Relaxed structures from a DFT study of interstitial Ta in ScAl7N8 (Cm)

They can include metastable forms and reference structures, such as a clean host or a free molecule. Learned potentials proposed many of the starting structures, and made any amorphous part.

A periodic cell (Al56N64Sc8Ta, charge +5), relaxed in r2SCAN:
129
Lattice="-10.0372 -6.3218 -0.0035 10.0372 -6.3218 0.0035 0.0141 -6.3218 10.9645" pbc="T T T"
N 1.975 -9.479 0.049
Sc 4.996 -9.496 0.01
N -8.046 -6.332 0.045
N -3.054 -6.318 0.005
Sc -0.029 -6.332 0.01
N 2.042 -6.333 0.022
N 7.008 -6.335 0.015
Sc 9.962 -6.328 0.031
N -2.978 -3.172 0.018
N 2.008 -3.167 0.021
Sc 5.002 -3.16 0.009
Al 0.009 -9.483 0.072
Al -4.993 -6.33 0.054
Al 5.059 -6.306 0.09
Al 0.075 -3.171 0.061
Al -7.496 -7.886 0.947
Al 2.553 -4.777 0.938
Al 2.529 -11.085 0.971
Al -2.479 -11.037 0.962
N -0.602 -10.968 1.013
N -0.605 -7.996 1.006
Al -2.482 -7.925 0.954
Al 2.549 -7.884 0.975
Al 7.558 -7.928 0.969
N -5.618 -7.804 0.989
N 4.441 -7.82 0.992
N -5.621 -4.834 0.982
N 4.431 -4.836 1.01
Al -2.474 -4.742 0.959
N -0.6 -4.652 0.974
N -0.608 -1.697 0.98
N -8.143 -7.884 2.729
Al -4.999 -7.877 2.729
Al -4.983 -4.762 2.747
Al -0.003 -4.756 2.727
N 1.898 -4.779 2.729
Al -0.003 -1.587 2.728
N -3.097 -11.078 2.786
Al 0.04 -11.046 2.759
N 1.943 -11.046 2.772
N -3.1 -7.907 2.783
Al 0.036 -7.932 2.751
N 1.944 -7.933 2.769
Al 5.059 -7.894 2.763
N 6.963 -7.896 2.762
N -3.077 -4.767 2.754
Al 5.04 -4.774 2.75
Al -7.589 -9.491 3.438
N -0.608 -3.172 3.533
Al -2.424 -12.664 3.631
Al 2.525 -12.635 3.62
N -5.666 -9.485 3.551
Al -2.491 -9.493 3.608
N -0.629 -9.488 3.57
Al 7.534 -9.494 3.633
N -5.632 -6.33 3.561
Al -2.431 -6.323 3.633
Al 2.52 -6.35 3.619
N 4.405 -6.325 3.584
N -0.514 -12.646 3.662
Al 2.618 -9.49 3.653
N 4.528 -9.49 3.664
N -0.524 -6.338 3.661
Al -5.93 -9.439 5.324
N -7.838 -9.467 5.446
Sc 0.018 -3.141 5.435
N -2.913 -12.696 5.466
Al 0.122 -12.672 5.461
Sc -4.982 -12.62 5.489
N 2.047 -12.643 5.49
Sc 0.088 -9.477 5.46
N 2.132 -9.485 5.48
Al 5.086 -9.486 5.499
N 7.058 -9.496 5.5
N 2.008 -6.353 5.484
Sc -4.992 -6.334 5.472
N -2.911 -6.29 5.478
Al 0.065 -6.331 5.466
N -2.921 -9.532 5.609
Al -2.183 -11.291 6.342
Al -2.428 -14.252 6.422
Al -7.692 -11.121 6.389
Al 7.633 -11.052 6.426
Al 2.595 -11.035 6.429
Al 2.603 -7.942 6.423
Al -2.302 -7.748 6.376
N -0.52 -14.135 6.459
Al 2.463 -14.143 6.491
N -0.406 -11.184 6.452
N 4.484 -10.988 6.466
N -5.632 -10.877 6.525
N -5.6 -8.06 6.534
N 4.487 -7.969 6.459
N -0.504 -7.803 6.469
N -0.452 -4.823 6.469
Ta -4.042 -9.669 7.196
Al -4.959 -14.251 8.224
N -3.048 -14.231 8.231
Al 0.01 -14.182 8.242
Al 0.097 -11.086 8.243
N 1.974 -11.066 8.238
N 7.004 -11.054 8.23
N -2.993 -10.999 8.157
Al 5.089 -10.987 8.223
N -3.184 -8.025 8.174
Al 0.073 -7.907 8.23
N 1.947 -7.941 8.222
N 1.948 -14.153 8.276
N -7.934 -11.109 8.283
Al 0.03 -4.775 8.261
Al 4.799 -14.037 8.361
Al -5.939 -11.164 8.367
N -0.637 -12.618 9.017
N 4.422 -9.464 9.025
N -5.662 -9.443 8.965
N -0.63 -6.354 9.007
Al -2.503 -12.674 9.149
Al 2.548 -9.504 9.132
Al -2.413 -15.802 9.158
N -0.457 -15.813 9.151
Al 2.386 -15.705 9.206
N -5.63 -12.729 9.197
Al 2.546 -12.559 9.203
Al 7.531 -12.605 9.155
N 4.47 -12.515 9.221
N -0.465 -9.486 9.153
Al -7.55 -12.843 9.259
Al -2.291 -9.485 9.293
N -2.942 -15.808 10.962

A periodic cell (Al28N32Sc4Ta, charge +5), relaxed in r2SCAN:
65
Lattice="-5.0116 6.3218 5.4805 5.0116 6.3218 -5.4805 -5.0257 6.3218 -5.484" pbc="T T T"
Sc -0.022 12.606 -10.932
Al -0.875 11.186 -8.131
N -0.657 9.483 -7.485
N -0.626 12.735 -7.253
Al -2.525 15.805 -7.33
Al -2.674 9.477 -7.222
Al -2.541 12.829 -7.221
Al 0.091 6.388 -5.495
N 2.012 6.383 -5.511
Sc 0.049 9.482 -5.514
N 2.122 9.483 -5.478
Sc -5.035 12.677 -5.453
N -2.958 6.298 -5.44
Al -4.95 9.481 -5.371
N -3.031 9.482 -5.414
N -2.963 12.666 -5.439
N -2.859 15.806 -5.327
Al -2.192 14.068 -4.561
N -0.586 7.82 -4.541
Al -2.461 7.883 -4.548
Al 2.567 7.941 -4.517
N -5.601 7.967 -4.5
N -5.602 10.995 -4.5
Al -2.462 11.082 -4.549
N -0.587 11.142 -4.541
N -5.648 14.403 -4.461
N -5.635 17.198 -4.456
Ta -4.005 15.817 -3.68
N -2.959 4.614 -2.785
Al -5.01 7.908 -2.751
N -3.117 7.852 -2.759
Al -0.008 7.898 -2.775
Al -5.01 11.054 -2.751
N -3.117 11.111 -2.76
Al -0.009 11.066 -2.775
N -2.976 14.351 -2.784
Al 0.131 4.797 -2.692
N 2.116 4.814 -2.691
N 1.886 7.942 -2.723
Al -5.863 14.098 -2.651
N -5.649 9.481 -1.955
Al -2.564 9.482 -2.047
N -0.661 9.482 -1.953
Al -2.493 6.305 -1.864
N -0.601 6.316 -1.937
N -0.602 12.647 -1.934
Al -2.495 12.659 -1.866
N -0.302 3.159 -1.807
N -5.634 12.549 -1.772
Al -2.176 3.156 -1.677
Al -7.55 12.463 -1.744
Al -0.892 9.481 -0.167
Sc -4.973 9.478 -0.069
N -2.837 9.481 -0.073
Al -4.927 6.257 -0.012
N -3.005 6.262 -0.031
Al -2.644 7.83 0.89
Al -2.668 11.13 0.886
Al -7.191 11.22 0.913
Al -2.446 4.704 0.964
N -5.361 7.787 0.994
N -5.346 11.176 0.991
N -3.126 4.703 2.758
Al -4.881 7.842 2.786
N -2.899 7.827 2.789

A periodic cell (Al56N64Sc8Ta, charge +5), relaxed in r2SCAN:
129
Lattice="-10.0372 -6.3218 -0.0035 10.0372 -6.3218 0.0035 0.0141 -6.3218 10.9645" pbc="T T T"
Al 0.072 -9.483 0.014
N 2.052 -9.482 0.018
Sc 0.042 -6.295 0.002
Sc 0.041 -0.027 0.003
N 2.029 -3.16 0.144
Al 2.608 -11.052 0.94
Al -2.413 -11.028 0.933
Al -2.413 -7.936 0.933
Al 2.609 -7.912 0.94
Al 7.397 -7.836 0.9
Al -7.283 -7.742 0.867
Al 2.752 -4.899 0.872
Al -2.637 -4.808 0.898
N -0.529 -10.997 0.973
N -0.528 -7.968 0.972
N -5.49 -7.803 0.967
N 4.549 -7.814 0.983
N -5.49 -4.829 0.98
N 4.546 -4.84 0.971
N -0.638 -4.576 1.026
N -0.635 -1.747 1.027
Ta 0.965 -3.157 1.823
Al -4.944 -11.065 2.741
N 1.986 -11.058 2.747
N -3.068 -11.032 2.732
Al 0.067 -11.023 2.738
N -8.055 -8.012 2.69
Al -4.944 -7.899 2.741
N -3.068 -7.932 2.732
Al 0.067 -7.943 2.737
N 1.986 -7.907 2.746
N 1.979 -4.629 2.695
Al 5.049 -7.849 2.764
N 7.107 -7.827 2.79
Al 9.168 -7.767 2.845
Al -0.861 -4.875 2.841
Al -4.987 -4.795 2.759
N -2.931 -4.816 2.787
N -0.591 -9.483 3.533
N -5.64 -6.35 3.525
N 4.397 -6.293 3.528
N -0.682 -3.16 3.48
Al -2.468 -9.482 3.638
Al 2.508 -12.635 3.651
N -0.604 -12.543 3.717
N -5.459 -9.482 3.677
Al 2.612 -9.483 3.669
N 4.606 -9.483 3.659
Al 7.331 -9.483 3.74
N -0.602 -6.422 3.716
Al 2.507 -6.329 3.651
Al -2.526 -12.447 3.774
Al -7.278 -9.483 3.821
Al -2.525 -6.514 3.772
N 1.994 -12.656 5.483
N -3.004 -12.64 5.527
Al 0.048 -12.643 5.534
Sc 4.965 -12.642 5.506
N -7.976 -9.482 5.501
Al -4.918 -9.482 5.543
N -2.986 -9.482 5.498
Sc -0.003 -9.482 5.483
N 2.083 -9.482 5.471
N 6.987 -9.482 5.544
N -3.003 -6.322 5.526
Al 0.048 -6.322 5.535
N 1.994 -6.308 5.483
Sc 4.964 -6.322 5.506
Sc 0 -3.16 5.466
Al 5.029 -9.482 5.568
Al 2.555 -14.237 6.446
Al -2.453 -11.086 6.429
Al -7.483 -11.049 6.443
Al 2.542 -11.04 6.438
Al -2.454 -7.877 6.428
Al 2.542 -7.924 6.438
Al -2.47 -14.204 6.455
N -0.581 -14.144 6.46
N -0.575 -11.168 6.468
Al 7.568 -11.081 6.459
N -5.609 -10.955 6.459
N 4.418 -10.967 6.494
N -5.609 -8.009 6.459
N 4.418 -7.997 6.494
N -0.576 -7.796 6.469
N -0.58 -4.82 6.459
N -3.07 -14.252 8.248
Al 0.049 -14.209 8.232
N 1.953 -14.208 8.237
Al -9.989 -11.077 8.229
N -8.084 -11.078 8.234
Al -5.006 -11.068 8.207
N -3.108 -11.091 8.209
Al 0.029 -11.097 8.213
Al 5.058 -11.037 8.239
Al -5.006 -7.897 8.207
N -3.108 -7.873 8.209
Al 0.029 -7.868 8.213
Al 5.058 -7.927 8.239
N 1.926 -11.069 8.265
N 6.967 -11.034 8.252
N 1.926 -7.896 8.264
Al -2.555 -9.482 8.919
N -5.618 -9.483 9.003
N -0.634 -9.482 9.023
Al -2.382 -15.804 9.128
N -0.473 -15.804 9.142
Al 2.525 -15.804 9.11
Al -2.487 -12.667 9.096
Al 2.6 -12.653 9.111
Al -7.437 -12.633 9.107
N -5.53 -12.649 9.134
N -0.604 -12.643 9.054
N 4.507 -12.637 9.137
Al 7.55 -12.619 9.099
Al 2.514 -9.482 9.107
N 4.382 -9.482 9.057
N -0.605 -6.322 9.054
Al -0.871 -9.483 10.804
Sc -4.909 -15.804 10.932
Al -4.929 -12.647 10.936
Al 5.107 -12.639 10.94
Sc -5.003 -9.483 10.903
N -2.822 -9.482 10.902
N -2.865 -15.804 10.954
N -2.998 -12.674 10.954
N 2.13 -12.68 10.955
N -7.908 -12.607 10.951
N 7.039 -12.612 10.957

A periodic cell (Al28N32Sc4Ta, charge -2, atomic moments summing to 0.6 μB), relaxed in r2SCAN:
65
Lattice="-5.0116 6.3218 5.4805 5.0116 6.3218 -5.4805 -5.0257 6.3218 -5.484" pbc="T T T"
Al 0.042 11.02 -8.191
N -0.649 9.446 -7.46
Al -2.495 9.465 -7.393
Al -2.567 12.618 -7.395
N -0.655 12.61 -7.382
N -3.002 9.488 -5.571
N 2.031 6.333 -5.455
Al -4.901 9.415 -5.466
N 2.206 9.502 -5.459
Sc 0.061 9.66 -5.542
N -2.915 12.658 -5.517
N -3.153 15.812 -5.474
Al -0.73 12.807 -5.373
Al -2.361 7.966 -4.703
N -0.487 7.873 -4.61
Al 2.638 7.91 -4.566
N -5.529 7.946 -4.501
Al -2.634 11.053 -4.52
N -5.525 14.266 -4.511
Al -2.785 14.268 -4.466
N -5.534 17.305 -4.489
N -5.293 10.821 -4.361
N -0.752 11.175 -4.428
Al 0.122 4.692 -2.853
N -2.986 8.038 -2.946
Al 0.192 7.984 -2.869
N -2.973 4.73 -2.808
N 1.984 4.695 -2.807
N 2.045 7.94 -2.777
Al 0.066 11.093 -2.76
Al -4.914 7.86 -2.706
N -3.02 11.07 -2.651
Al -5.029 14.2 -2.712
Al -4.873 10.988 -2.597
N -3.167 14.242 -2.597
Al -2.105 6.487 -2.388
N -0.278 6.359 -2.209
Al -2.348 9.487 -1.865
N -0.46 9.471 -1.891
Al -7.422 12.624 -1.852
N -0.574 12.638 -1.904
Al -2.356 3.152 -1.835
N -0.452 3.175 -1.812
N -5.576 9.412 -1.849
N -5.527 12.598 -1.826
Al -2.462 12.659 -1.816
Al -7.465 9.419 -1.735
Ta -3.287 5.598 -0.547
Sc -0.382 6.19 -0.109
N -3.999 7.249 0.031
N -2.723 9.546 -0.042
Al -0.045 9.472 -0.006
Sc -9.926 12.617 0.007
N -7.86 12.645 -0.015
Al -4.933 12.628 0.007
Sc -4.832 9.236 0.053
Al -2.457 7.848 0.888
Al -7.402 11.005 0.853
N -5.523 11.073 0.882
Al -2.373 11.069 0.909
N -6.006 7.989 1.211
Al -2.139 4.52 1.272
Al -4.996 7.872 2.74
N -3.07 7.868 2.748
N -3.022 4.67 2.915

A periodic cell (Al28N32Sc4Ta, atomic moments summing to 0.7 μB), relaxed in r2SCAN:
65
Lattice="-5.0116 6.3218 5.4805 5.0116 6.3218 -5.4805 -5.0257 6.3218 -5.484" pbc="T T T"
Al 0.074 11.079 -8.31
Al -2.215 9.459 -7.701
N -0.422 9.459 -7.568
Al 2.494 9.46 -7.372
Al -2.435 12.61 -7.291
N -0.534 12.558 -7.274
Al -2.552 15.78 -7.264
Ta -4.209 9.46 -6.346
N -2.895 6.317 -5.465
Sc -4.996 6.541 -5.49
N -2.386 9.458 -5.503
Sc -0.123 9.459 -5.519
Sc -4.999 12.374 -5.493
N -2.897 12.6 -5.463
Al -0.008 12.627 -5.481
Al -4.991 15.78 -5.465
N 2.117 9.459 -5.417
N -3.046 15.78 -5.433
N -5.559 14.224 -4.585
Al -2.483 14.184 -4.554
N -5.561 17.334 -4.584
Al -2.348 7.823 -4.516
Al -2.348 11.093 -4.516
Al 2.201 7.723 -4.411
N -0.431 7.759 -4.432
N -0.433 11.155 -4.43
N -6.01 7.745 -4.18
N -6.007 11.165 -4.183
N -3.072 4.736 -2.751
Al 0.024 4.846 -2.827
N 1.998 4.768 -2.83
N -3.114 7.889 -2.764
N -3.116 11.029 -2.764
Al -4.937 14.161 -2.829
N -3.071 14.182 -2.75
Al -5.03 7.845 -2.648
Al -0.027 7.877 -2.62
N 1.826 7.858 -2.565
Al -0.027 11.039 -2.619
Al -5.032 11.069 -2.647
N -0.646 3.133 -2.175
Al -2.539 6.297 -1.852
N -0.682 6.305 -1.922
N -5.654 9.456 -1.904
Al -2.54 12.62 -1.851
N -0.683 12.611 -1.92
Al -2.493 9.46 -1.849
N -0.607 9.457 -1.8
Al -7.447 12.628 -1.813
N -5.546 12.68 -1.797
N -3.123 6.346 -0.047
Sc -5.012 9.459 0.039
N -2.939 9.457 -0.019
Al -5.022 12.607 -0.004
N -3.125 12.571 -0.046
Al -1.021 3.132 0.691
Al -2.408 7.854 0.835
Al -2.409 11.062 0.833
N -5.624 7.763 0.934
Al -7.495 11.055 0.926
N -5.624 11.153 0.937
Al -2.808 4.872 1.069
Al -4.989 7.746 2.652
N -3.014 7.829 2.651
N -3.186 4.736 2.914

A periodic cell (Al56N64Sc8Ta, atomic moments summing to 0.6 μB), relaxed in r2SCAN:
129
Lattice="-10.0372 -6.3218 -0.0035 10.0372 -6.3218 0.0035 0.0141 -6.3218 10.9645" pbc="T T T"
Sc 0.04 -12.449 0.007
Sc -4.971 -9.483 -0.003
Sc 4.936 -9.483 0.009
Sc 0.04 -6.516 0.007
Al -5.014 -6.309 0.005
Al 5.024 -6.335 0.007
N -2.956 -3.161 0.009
Al 0.044 -3.161 0.036
N 2.016 -3.161 0.012
N -2.832 -9.483 0.104
Al -0.971 -9.484 0.755
Al 2.642 -11.12 0.95
Al -7.472 -7.903 0.931
Al 7.606 -7.929 0.935
Al 2.642 -7.846 0.95
Al -2.431 -4.715 0.932
N -0.539 -4.699 0.949
Al 2.565 -4.741 0.935
N -0.539 -1.623 0.948
N -5.553 -7.829 0.993
N 4.505 -7.769 1.032
N -5.532 -4.874 1.029
N 4.485 -4.815 0.996
Al -2.731 -11.249 1.095
Al -2.729 -7.717 1.094
N -0.931 -11.208 1.324
N -0.929 -7.759 1.323
N 1.918 -11.044 2.729
N -8.084 -7.908 2.741
N 1.919 -7.922 2.729
Al 0.034 -4.734 2.722
N 1.953 -4.736 2.745
Al 0.034 -1.589 2.721
Al -5.075 -7.885 2.806
Al 5.096 -7.878 2.765
N 7 -7.882 2.774
Al -4.941 -4.767 2.762
N -3.037 -4.762 2.77
Al 4.962 -4.759 2.81
N -3.208 -11.094 2.9
Al 0.016 -11.098 2.863
N -3.207 -7.872 2.9
Al 0.016 -7.868 2.863
N -0.592 -3.161 3.528
Al 2.497 -12.628 3.63
N -0.65 -9.483 3.574
Al 2.596 -9.483 3.635
Al 7.567 -9.483 3.646
N 4.361 -6.35 3.561
N -5.676 -6.295 3.557
Al 2.497 -6.339 3.63
Al -2.419 -12.654 3.703
N -0.504 -12.681 3.732
Al -7.498 -9.483 3.651
N -5.601 -9.483 3.692
Al -2.558 -9.483 3.694
N 4.522 -9.483 3.661
Al -2.42 -6.312 3.702
N -0.504 -6.284 3.732
N -2.937 -12.651 5.516
Al 0.064 -12.628 5.519
N 2.005 -12.619 5.481
N -7.98 -9.483 5.472
Al -4.964 -9.483 5.511
N -3.017 -9.483 5.541
Sc 0.021 -9.483 5.5
N 2.092 -9.483 5.462
Al 5.079 -9.483 5.511
N 7.042 -9.483 5.513
Sc 10.019 -9.483 5.492
Sc -5 -6.308 5.468
N -2.938 -6.316 5.515
Al 0.064 -6.338 5.519
N 2.005 -6.347 5.481
Sc 5.038 -6.336 5.472
Al 2.585 -14.211 6.349
Al -7.452 -11.076 6.346
Al -2.44 -14.206 6.445
N -0.564 -14.092 6.434
Al -2.423 -11.084 6.436
Al 7.597 -11.082 6.448
N -5.576 -10.981 6.446
Al 2.578 -11.039 6.423
N -5.576 -7.986 6.446
Al -2.423 -7.882 6.436
Al 2.578 -7.926 6.423
N -0.564 -4.874 6.432
N -0.542 -11.148 6.485
N 4.46 -10.963 6.476
N 4.46 -8.003 6.476
N -0.543 -7.818 6.485
Al 0.069 -14.09 8.148
Al 0.069 -4.876 8.147
Al -4.971 -14.241 8.228
N 2.022 -14.189 8.162
N -8.015 -11.099 8.158
Al -4.877 -11.088 8.181
N -3.006 -11.067 8.232
N 1.968 -11.07 8.234
Al 5.066 -11.047 8.231
Al -4.877 -7.878 8.181
N -3.006 -7.9 8.232
N 1.968 -7.896 8.235
N -3.073 -14.232 8.26
Al 0.052 -11.058 8.258
N 6.964 -11.056 8.263
Al 0.052 -7.908 8.258
N -0.603 -15.805 8.75
Al 2.857 -15.805 8.784
N -5.396 -9.483 8.925
N -0.606 -12.612 9.038
N 4.429 -9.483 9.045
N -0.607 -6.354 9.038
Al -2.434 -15.805 9.101
Al -7.417 -12.652 9.123
N 4.525 -12.651 9.122
N -5.512 -12.637 9.119
Al -2.48 -12.64 9.138
Al 2.62 -12.636 9.126
Al 7.557 -12.648 9.142
Al 2.537 -9.483 9.129
Al -2.426 -9.483 9.158
N -0.5 -9.483 9.158
Ta 0.823 -15.805 10.098
N 2.62 -15.805 10.923
N -7.879 -12.668 10.954
N 6.95 -12.698 10.959
N -3.087 -12.59 10.955
N 2.158 -12.62 10.958

A periodic cell (Al28N32Sc4Ta, atomic moments summing to 0.6 μB), relaxed in r2SCAN:
65
Lattice="-5.0116 6.3218 5.4805 5.0116 6.3218 -5.4805 -5.0257 6.3218 -5.484" pbc="T T T"
Al 0.029 11.096 -8.241
N -0.661 12.684 -7.474
N -0.624 9.541 -7.419
Al -2.553 12.687 -7.438
Al -2.499 9.52 -7.341
N 1.986 6.349 -5.492
Al 0.045 6.406 -5.479
N -3.074 9.466 -5.523
Sc 0.04 9.6 -5.503
N 2.112 9.566 -5.514
N -2.838 12.656 -5.504
Al -4.93 15.876 -5.48
N -2.986 15.886 -5.509
Al -0.832 12.537 -5.412
N -5.661 8.026 -4.671
Al -2.44 7.917 -4.604
N -0.558 7.913 -4.562
Al 2.519 7.963 -4.618
N -5.449 10.925 -4.463
Al -2.659 10.978 -4.482
Al -2.557 14.316 -4.511
N -5.408 14.43 -4.45
N -5.584 17.335 -4.531
N -0.794 11.045 -4.396
Al -5.073 7.922 -2.986
N -3.065 4.738 -2.757
Al 0.072 4.807 -2.771
N 1.947 4.762 -2.773
N -3.069 7.921 -2.828
Al 0.046 7.961 -2.797
N 1.936 7.962 -2.801
Al 0.041 11.094 -2.754
Al -4.963 11.027 -2.686
N -3.094 11.059 -2.656
Al -4.937 14.291 -2.684
N -3.052 14.27 -2.689
N -0.471 6.386 -2.001
N -0.599 12.671 -1.995
Al -2.401 3.205 -1.85
N -0.495 3.212 -1.891
Al -2.335 6.261 -1.899
N -5.591 9.4 -1.934
Al -7.495 9.499 -1.883
Al -7.44 12.666 -1.865
Al -2.481 12.664 -1.855
Al -2.404 9.505 -1.813
N -0.497 9.508 -1.817
N -5.529 12.662 -1.844
Ta -4.073 7.66 -0.781
Al 0.047 3.177 -0.064
N -7.97 12.691 -0.062
N -2.364 6.368 0.043
Sc -0.119 6.362 0.01
N -2.92 9.492 0.043
Sc -5.145 9.671 0.096
Al -2.325 4.755 0.936
Al -2.444 11.068 0.912
Al -7.496 11.172 0.925
N -5.68 7.877 0.986
Al -2.259 7.979 1.033
N -5.655 11.366 1.033
N -3.042 4.769 2.711
Al -4.944 7.91 2.69
N -3.03 7.921 2.755
Sc -5.002 6.338 5.412

A periodic cell (Al28N32Sc4Ta, atomic moments summing to 0.6 μB), relaxed in r2SCAN:
65
Lattice="-5.0116 6.3218 5.4805 5.0116 6.3218 -5.4805 -5.0257 6.3218 -5.484" pbc="T T T"
Al 0.064 11.051 -8.273
N -0.628 9.391 -7.508
N -0.628 12.636 -7.476
Al -2.629 9.584 -7.264
Al -2.507 12.729 -7.35
Al -4.705 15.83 -5.731
Al -0.28 12.541 -5.624
N -2.778 15.88 -5.555
Al -4.961 9.509 -5.457
Sc 0.032 9.542 -5.514
N 2.106 9.551 -5.454
N -2.85 12.72 -5.479
N 2.029 6.341 -5.436
Al 0.081 6.359 -5.408
N -3.029 9.514 -5.446
Sc -5.038 12.87 -5.362
Al -2.43 7.916 -4.586
N -5.565 7.981 -4.562
Al 2.592 7.973 -4.561
N -5.599 17.169 -4.56
N -0.545 7.866 -4.523
N -5.46 10.99 -4.536
Al -2.53 11.093 -4.514
N -0.683 11.14 -4.513
Al -2.43 14.274 -4.534
Ta -6.359 15.087 -4.004
N -3.065 4.74 -2.811
Al -4.959 7.923 -2.807
N -3.058 7.933 -2.773
Al 0.029 7.931 -2.756
N 1.938 7.958 -2.76
Al -4.918 11.057 -2.767
Al 0.082 11.137 -2.824
Al 0.004 4.859 -2.655
N 1.885 4.856 -2.677
N -3.031 11.054 -2.679
Al -4.598 14.101 -2.561
N -2.762 14.25 -2.635
N -5.582 9.483 -2.026
Al -7.438 9.552 -1.977
N -0.474 9.571 -1.965
Al -7.348 12.764 -2.035
Al -2.553 6.344 -1.873
N -0.658 6.414 -1.862
N -0.556 12.634 -1.917
Al -2.393 3.268 -1.766
N -0.535 3.282 -1.783
Al -2.384 9.461 -1.821
Al -2.395 12.583 -1.776
N -5.399 12.6 -1.737
N -3.427 6.117 -0.235
Sc -5.093 9.59 -0.068
N -7.889 12.689 -0.09
N -2.975 9.399 0.033
Sc -9.956 12.602 -0.006
Al -2.346 4.958 0.919
Al -3.42 7.581 0.918
Al -7.395 11.169 0.892
N -5.426 7.811 0.957
Al -2.536 11.1 0.993
N -5.532 11.219 1.045
N -1.677 6.87 1.384
N -3.038 4.808 2.708
Al -5.144 7.977 2.866
N -3.279 8.057 2.852

A periodic cell (Al28N32Sc4Ta, charge +2, atomic moments summing to 2 μB), relaxed in r2SCAN:
65
Lattice="-5.0116 6.3218 5.4805 5.0116 6.3218 -5.4805 -5.0257 6.3218 -5.484" pbc="T T T"
Al 0.026 11.02 -8.18
N -0.639 9.465 -7.392
Al -2.535 9.504 -7.34
Al -2.382 12.604 -7.27
N -0.49 12.6 -7.275
N -3.263 9.676 -5.598
N -3.107 6.353 -5.452
N 2.12 9.505 -5.509
N -2.939 12.646 -5.482
N -3.061 15.742 -5.493
Al -5.002 15.753 -5.455
Sc -0.068 9.369 -5.441
Al -0.014 12.613 -5.411
Al -3.485 8.135 -4.665
Al -2.484 11.068 -4.571
Al -2.458 14.194 -4.552
Al 2.333 7.889 -4.54
N -5.42 8.056 -4.524
N -5.678 11.047 -4.478
N -0.594 11.088 -4.503
N -5.611 14.278 -4.5
N -5.535 17.218 -4.46
N 0.311 7.633 -4.432
Ta -1.561 6.816 -3.921
Al 0.064 4.767 -2.76
N 1.95 4.781 -2.772
N -3.068 11.023 -2.767
Al -4.97 11.058 -2.761
Al 0.064 11.07 -2.756
N -3.087 14.236 -2.752
N -3.066 4.775 -2.748
Al -5.126 7.917 -2.651
N -3.153 7.893 -2.719
Al -4.992 14.24 -2.746
N 2.207 7.909 -2.618
Al 0.34 7.979 -2.589
N -0.649 6.405 -1.989
Al -2.43 12.625 -1.986
N -0.579 12.65 -2.046
Al -2.472 3.161 -1.87
N -0.578 3.199 -1.932
N -5.579 9.534 -1.888
Al -2.418 9.467 -1.858
Al -7.434 9.539 -1.806
N -0.482 9.488 -1.821
N -5.504 12.647 -1.822
Al -7.455 12.674 -1.792
Al -2.659 6.311 -1.668
Al -4.638 12.543 -0.152
Al -0.228 3.311 -0.083
N -2.718 12.536 -0.088
Sc -0.262 12.583 -0.062
Sc 0.014 6.322 -0.019
Sc -4.992 9.512 0.037
N -2.92 9.451 -0.019
N -3.092 6.319 0.107
Al -7.677 10.962 0.867
Al -2.375 10.957 0.946
N -5.647 11.272 0.927
Al -2.509 4.736 0.987
N -5.597 7.825 0.959
Al -2.461 7.903 0.97
Al -4.959 7.902 2.712
N -3.052 4.761 2.801
N -3.062 7.906 2.772

A periodic cell (Al28N32Sc4Ta, charge +5), relaxed in HSE06:
65
Lattice="-5.0116 6.3218 5.4805 5.0116 6.3218 -5.4805 -5.0257 6.3218 -5.484" pbc="T T T"
Al 0.234 11.118 -8.165
N -0.712 9.467 -7.539
Al -2.431 12.622 -7.362
N -0.531 12.601 -7.373
Al -2.769 9.464 -7.116
Al -4.545 15.786 -5.669
N 1.861 6.414 -5.539
Al -0.112 6.477 -5.55
Sc -0.008 9.466 -5.514
N 2.057 9.466 -5.499
Al -0.108 12.456 -5.549
Sc -4.979 12.644 -5.473
N -2.881 12.607 -5.499
N -2.674 15.787 -5.505
Al -5.052 9.466 -5.373
N -3.112 9.466 -5.351
Al 2.544 7.899 -4.566
N -5.608 7.921 -4.515
Al -2.484 7.896 -4.477
N -0.622 7.875 -4.489
N -5.608 11.01 -4.515
Al -2.484 11.036 -4.478
N -0.621 11.057 -4.489
Al -2.352 14.11 -4.528
N -5.339 14.426 -4.511
N -5.328 17.151 -4.511
N 1.955 4.663 -2.77
Al -4.946 7.888 -2.772
Al 0.049 7.876 -2.754
N 1.949 7.853 -2.755
Al -4.946 11.044 -2.773
Al 0.048 11.055 -2.754
N -2.928 4.715 -2.734
N -3.051 7.904 -2.668
N -3.051 11.028 -2.668
Al -4.782 14.137 -2.687
N -2.931 14.217 -2.735
Al -0.036 4.748 -2.622
N -5.588 9.466 -2.051
Al -7.442 9.465 -2.028
N -0.581 6.332 -1.894
Al -7.444 12.63 -1.882
N -0.583 12.6 -1.895
N -5.543 12.652 -1.894
Al -2.37 3.143 -1.792
N -0.467 3.143 -1.777
Al -2.457 6.334 -1.813
Al -2.401 9.466 -1.794
N -0.458 9.466 -1.792
Al -2.46 12.598 -1.814
N -3.148 6.196 -0.058
Sc -5.354 9.465 -0.114
Sc -9.99 12.61 0.006
N -7.891 12.646 -0.019
N -3.042 9.467 0.133
Al -2.467 4.71 0.915
Al -3.417 7.705 0.881
Al -3.423 11.228 0.88
N -5.371 7.721 0.976
Al -7.365 11.142 0.952
N -5.373 11.21 0.976
Ta -1.494 9.473 1.544
N -3.063 4.755 2.726
N -3.058 7.945 2.713
Al -5.046 7.86 2.858
